Relaxed surfaces of Sc5Ge3 (P63/mcm)

Miller indices refer to the conventional cell with roughly a = 7.9 Å, c = 5.9 Å. A slab's termination, or an adsorbate's site, needn't be the most stable one. Unless it was free, the lattice is the bulk crystal's, which may come from another functional.

A (10-10) slab (12 Ge and 20 Sc atoms), relaxed in r2SCAN:
32
Lattice="5.9018 0 0 0 7.936 0 0 0 27.1747" pbc="T T F"
Ge 1.475 2.266 7.468
Ge 4.426 5.67 7.468
Sc 0 0 7.953
Sc 2.951 0 7.953
Sc 4.426 3.042 8.35
Sc 1.475 4.894 8.35
Sc 1.475 2.084 10.149
Sc 4.426 5.852 10.149
Ge 4.426 0.896 10.163
Ge 1.475 7.04 10.163
Sc 4.426 3.008 11.819
Sc 1.475 4.928 11.819
Sc 0 0 12.412
Sc 2.951 0 12.412
Ge 1.475 2.41 12.854
Ge 4.426 5.526 12.854
Ge 4.426 1.558 14.32
Ge 1.475 6.378 14.32
Sc 0 3.968 14.762
Sc 2.951 3.968 14.762
Sc 1.475 0.96 15.355
Sc 4.426 6.976 15.355
Sc 4.426 1.884 17.026
Ge 1.475 3.072 17.012
Ge 4.426 4.864 17.012
Sc 1.475 6.052 17.026
Sc 1.475 0.926 18.824
Sc 4.426 7.01 18.824
Sc 0 3.968 19.222
Sc 2.951 3.968 19.222
Ge 4.426 1.702 19.707
Ge 1.475 6.234 19.707

A (11-21) slab (24 Ge and 40 Sc atoms), relaxed in r2SCAN with the first 23 atoms held:
64
Lattice="9.8899 0 0 0.3378 9.8842 0 0 0 27.2194" pbc="T T F"
Sc 6.931 6.698 11.653
Ge 8.666 4.619 11.948
Ge 4.912 8.503 11.948
Ge 9.175 8.867 12.3
Sc 8.467 1.811 12.418
Sc 2.099 8.4 12.418
Ge 1.39 1.343 12.537
Ge 5.654 1.708 12.889
Ge 1.9 5.592 12.889
Sc 3.634 3.512 13.184
Sc 6.931 4.393 14.036
Sc 4.627 6.777 14.036
Sc 3.522 0.218 14.065
Sc 0.338 3.512 14.065
Sc 9.46 6.837 14.094
Sc 7.156 9.221 14.094
Sc 0.225 0.218 14.946
Ge 8.096 2.022 15.241
Ge 2.298 8.022 15.241
Ge 2.47 2.387 15.593
Sc 5.283 1.919 15.711
Sc 2.099 5.214 15.711
Ge 4.912 4.747 15.83
Sc 2.519 0.075 7.588
Sc 7.714 0.205 7.639
Sc 0.161 2.515 7.588
Sc 6.611 3.057 7.556
Sc 3.281 6.503 7.556
Sc 0.468 7.703 7.639
Ge 5.073 0.999 8.483
Sc 3.347 3.235 8.515
Ge 1.171 5.036 8.483
Ge 5.45 5.267 8.72
Sc 8.263 5.105 9.109
Sc 5.385 8.084 9.109
Ge 8.204 7.929 9.234
Ge 8.298 2.23 9.632
Ge 2.512 8.217 9.632
Sc 0.154 0.148 9.965
Sc 6.681 0.126 10.744
Sc 3.414 0.929 10.745
Sc 1.045 3.38 10.745
Sc 0.354 6.673 10.744
Sc 5.952 3.439 10.797
Sc 3.64 5.831 10.797
Ge 9.196 5.132 16.207
Ge 5.443 9.016 16.207
Sc 7.198 6.956 16.576
Sc 2.768 0.268 17.309
Sc 0.362 2.758 17.309
Sc 7.735 0.347 17.402
Sc 0.611 7.719 17.402
Sc 7.017 3.642 17.496
Sc 3.879 6.888 17.496
Sc 3.758 3.632 18.202
Ge 5.397 1.493 18.438
Ge 1.677 5.343 18.438
Ge 5.991 5.79 18.853
Ge 8.388 8.107 19.058
Sc 8.881 5.363 19.185
Sc 5.664 8.693 19.185
Ge 8.628 2.472 19.387
Ge 2.765 8.538 19.387
Sc 0.134 0.129 19.673

A (11-20) slab (18 Ge and 30 Sc atoms), relaxed in r2SCAN with the first 19 atoms held:
48
Lattice="5.9018 0 0 0 13.7456 0 0 0 26.6962" pbc="T T F"
Ge 1.475 6.873 11.31
Sc 4.426 1.658 11.418
Sc 4.426 12.088 11.418
Ge 1.475 2.701 12.02
Ge 1.475 11.045 12.02
Sc 1.475 0 12.375
Sc 4.426 6.873 12.515
Ge 4.426 4.172 12.87
Ge 4.426 9.574 12.87
Sc 1.475 5.215 13.472
Sc 1.475 8.53 13.472
Ge 4.426 0 13.58
Sc 0 2.291 14.429
Sc 2.951 2.291 14.429
Sc 0 11.455 14.429
Sc 2.951 11.455 14.429
Ge 1.475 0 15.278
Sc 4.426 5.215 15.386
Sc 4.426 8.53 15.386
Sc 4.426 4.86 7.587
Sc 4.426 8.886 7.587
Ge 1.475 4.28 8.055
Ge 1.475 9.465 8.055
Sc 1.475 6.873 8.491
Sc 4.426 0 8.657
Ge 4.426 2.644 8.978
Ge 4.426 11.101 8.978
Sc 1.475 1.769 9.374
Ge 4.426 6.873 9.424
Sc 1.475 11.977 9.374
Sc 0.01 4.595 10.466
Sc 2.941 4.595 10.466
Sc 0.01 9.151 10.466
Sc 2.941 9.151 10.466
Ge 1.475 4.19 15.939
Ge 1.475 9.555 15.939
Sc 1.475 6.873 16.276
Sc 4.426 0 16.375
Ge 4.426 2.629 17.015
Ge 4.426 11.116 17.015
Sc 1.475 1.828 17.382
Sc 1.475 11.918 17.382
Ge 4.426 6.873 17.528
Sc 0.047 4.7 18.292
Sc 2.904 4.7 18.292
Sc 0.047 9.045 18.292
Sc 2.904 9.045 18.292
Ge 1.475 6.873 19.142

A (11-21) slab (24 Ge and 40 Sc atoms), relaxed in r2SCAN:
64
Lattice="9.8899 0 0 0.3378 9.8842 0 0 0 28.1298" pbc="T T F"
Sc 7.746 0.209 7.673
Sc 6.488 3.068 7.663
Sc 0.701 7.552 7.838
Ge 5.053 1.025 8.517
Sc 3.458 3.397 8.579
Ge 1.306 5.09 8.698
Ge 5.589 5.299 8.855
Sc 5.279 8.111 9.045
Sc 8.411 5.032 9.12
Ge 8.203 7.887 9.174
Ge 8.344 2.196 9.522
Ge 2.495 8.319 9.687
Sc 0.103 0.1 9.995
Sc 6.678 0.104 10.728
Sc 3.557 5.895 10.694
Sc 3.427 0.911 10.75
Sc 1.075 3.421 10.787
Sc 5.983 3.437 10.844
Sc 0.308 6.684 10.845
Sc 6.935 6.708 11.623
Ge 8.627 4.613 11.943
Ge 4.912 8.47 11.899
Ge 9.156 8.87 12.32
Sc 8.486 1.809 12.405
Sc 2.078 8.43 12.459
Ge 1.431 1.392 12.57
Ge 5.668 1.701 12.888
Ge 1.921 5.602 12.891
Sc 3.634 3.501 13.159
Sc 6.932 4.395 14.035
Sc 4.622 6.757 13.996
Sc 3.561 0.184 14.059
Sc 0.299 3.546 14.071
Sc 9.465 6.857 14.134
Sc 7.156 9.219 14.095
Sc 0.226 0.229 14.971
Ge 8.082 2.029 15.242
Ge 2.276 8.012 15.238
Ge 2.429 2.338 15.56
Sc 5.264 1.921 15.725
Sc 2.119 5.184 15.671
Ge 4.932 4.744 15.81
Ge 9.175 5.145 16.231
Ge 5.46 9.002 16.187
Sc 7.152 6.906 16.507
Sc 2.784 0.309 17.343
Sc 7.767 0.293 17.286
Sc 3.889 6.93 17.284
Sc 0.433 2.819 17.38
Sc 7.072 3.626 17.402
Sc 0.64 7.719 17.436
Sc 3.757 3.63 18.135
Ge 1.702 5.295 18.443
Ge 5.406 1.534 18.608
Ge 5.884 5.727 18.956
Sc 5.677 8.582 19.01
Sc 8.809 5.503 19.085
Ge 8.499 8.315 19.275
Ge 2.891 8.524 19.432
Sc 0.402 0.333 19.551
Ge 8.697 2.705 19.612
Sc 3.496 6.062 20.292
Sc 7.261 0.662 20.466
Sc 6.004 3.521 20.457

A (10-11) slab (18 Ge and 30 Sc atoms), relaxed in r2SCAN:
48
Lattice="7.936 0 0 3.968 9.059 0 0 0 28.4114" pbc="T T F"
Sc 0.949 1.66 7.747
Ge 6.492 0.641 8.113
Sc 4.149 7.417 8.216
Ge 4.715 4.759 8.628
Sc 4.127 2.024 8.82
Sc 9.915 4.9 8.809
Ge 6.365 8.843 9.062
Sc 6.932 3.574 9.711
Sc 8.921 8.053 9.818
Ge 1.541 2.73 10.351
Sc 7.921 0.286 10.55
Ge 3.151 6.669 10.801
Sc 6.051 6.692 10.779
Sc 3.96 3.94 11.239
Ge 5.524 1.613 11.29
Sc 8.905 5.486 11.94
Sc 2.996 0.842 11.956
Ge 6.372 4.686 12.599
Sc 7.94 2.312 12.701
Ge 4.815 8.674 13.13
Sc 9.838 8.677 13.113
Sc 3.988 5.971 13.434
Ge 2.404 3.58 13.586
Sc 6.979 7.387 14.161
Sc 4.925 2.778 14.25
Ge 9.5 6.585 14.825
Sc 7.916 4.194 14.977
Sc 2.066 1.489 15.298
Ge 7.089 1.491 15.281
Sc 3.964 7.853 15.711
Ge 5.532 5.48 15.812
Sc 4.94 0.264 16.456
Sc 2.999 4.679 16.471
Ge 6.38 8.552 17.122
Sc 7.944 6.225 17.172
Sc 5.853 3.474 17.633
Ge 8.753 3.496 17.611
Sc 7.951 0.82 17.862
Ge 10.363 7.436 18.061
Sc 2.983 2.112 18.594
Sc 4.972 6.591 18.7
Ge 5.539 1.322 19.35
Sc 9.925 5.265 19.603
Sc 7.777 8.142 19.592
Ge 7.189 5.407 19.783
Sc 7.755 2.748 20.195
Ge 1.444 0.465 20.298
Sc 10.955 8.505 20.664
